Relaxed structures: AlP/In0.25Al0.75P on AlP(001)

Each layer is strained to the substrate's lattice, and an alloy is one quasirandom cell.

A superlattice of the two layers (Al41In7P48), relaxed in r2SCAN:
96
Lattice="7.7258 0 0 0 7.7258 0 0 0 33.384" pbc="T T T"
Al 3.893 0.005 0.703
Al 7.694 0.005 0.691
Al 3.894 3.859 0.739
Al 7.693 3.86 0.701
P 1.928 0.004 2.027
P 1.921 3.86 2.043
P 5.797 0.002 2.096
P 5.804 3.861 2.113
Al 1.928 1.929 3.411
Al 1.928 5.798 3.405
Al 5.798 1.928 3.456
Al 5.798 5.798 3.452
P 0.012 1.93 4.796
P 3.851 1.931 4.792
P 0.012 5.796 4.793
P 3.851 5.795 4.789
Al 0.006 -0.001 6.153
Al 3.858 0 6.153
Al 0.006 3.864 6.154
Al 3.858 3.864 6.153
P 1.93 0 7.516
P 5.797 0 7.508
P 1.931 3.863 7.521
P 5.796 3.863 7.513
Al 1.929 1.928 8.876
Al 5.799 1.928 8.875
Al 1.929 5.798 8.876
Al 5.799 5.798 8.876
P 0.003 1.928 10.245
P 3.861 1.921 10.228
P 0.003 5.798 10.244
P 3.861 5.805 10.228
Al 0.007 0 11.615
Al 3.858 -0.001 11.606
Al 0.008 3.863 11.604
Al 3.857 3.863 11.565
P 5.774 3.864 12.922
P 1.954 3.864 12.955
P 1.937 7.724 12.993
P 5.791 7.725 12.962
Al 1.955 1.949 14.34
Al 5.775 1.949 14.296
Al 1.955 5.777 14.346
Al 5.776 5.777 14.299
P 7.706 2.032 15.622
P 7.704 5.694 15.629
P 3.89 1.933 15.719
P 3.892 5.793 15.726
Al 3.907 0.003 17.096
In 7.677 0.004 17.088
Al 3.9 3.86 17.098
Al 7.684 3.86 17.089
P 1.925 3.86 18.362
P 2.027 0.002 18.45
P 5.794 3.853 18.545
P 5.695 0.01 18.634
Al 5.781 5.778 19.946
Al 5.78 1.948 19.986
In 1.942 1.954 19.984
In 1.943 5.771 19.977
P 3.979 5.784 21.436
P 7.61 5.793 21.416
P 3.96 1.94 21.473
P 7.627 1.932 21.452
Al 3.905 3.878 22.794
Al 7.675 3.879 22.793
Al 3.908 7.708 22.796
Al 7.679 7.709 22.794
P 1.937 3.96 24.072
P 1.932 7.629 24.092
P 5.793 0 24.225
P 5.779 3.862 24.205
In 1.955 1.943 25.571
Al 5.776 1.944 25.571
Al 1.951 5.781 25.558
Al 5.78 5.781 25.569
P 7.718 5.697 26.886
P 7.616 2.027 26.983
P 3.878 5.795 26.974
P 3.979 1.928 27.071
Al 3.912 3.883 28.387
Al 7.672 3.887 28.386
Al 3.92 7.703 28.395
In 7.665 7.7 28.397
P 1.927 3.869 29.637
P 2.031 7.722 29.737
P 5.791 3.886 29.855
P 5.689 7.709 29.955
In 1.948 1.96 31.256
Al 5.776 1.955 31.262
In 1.949 5.768 31.268
Al 5.776 5.775 31.296
P 7.628 1.937 32.716
P 7.634 5.79 32.733
P 3.961 1.952 32.754
P 3.955 5.775 32.772
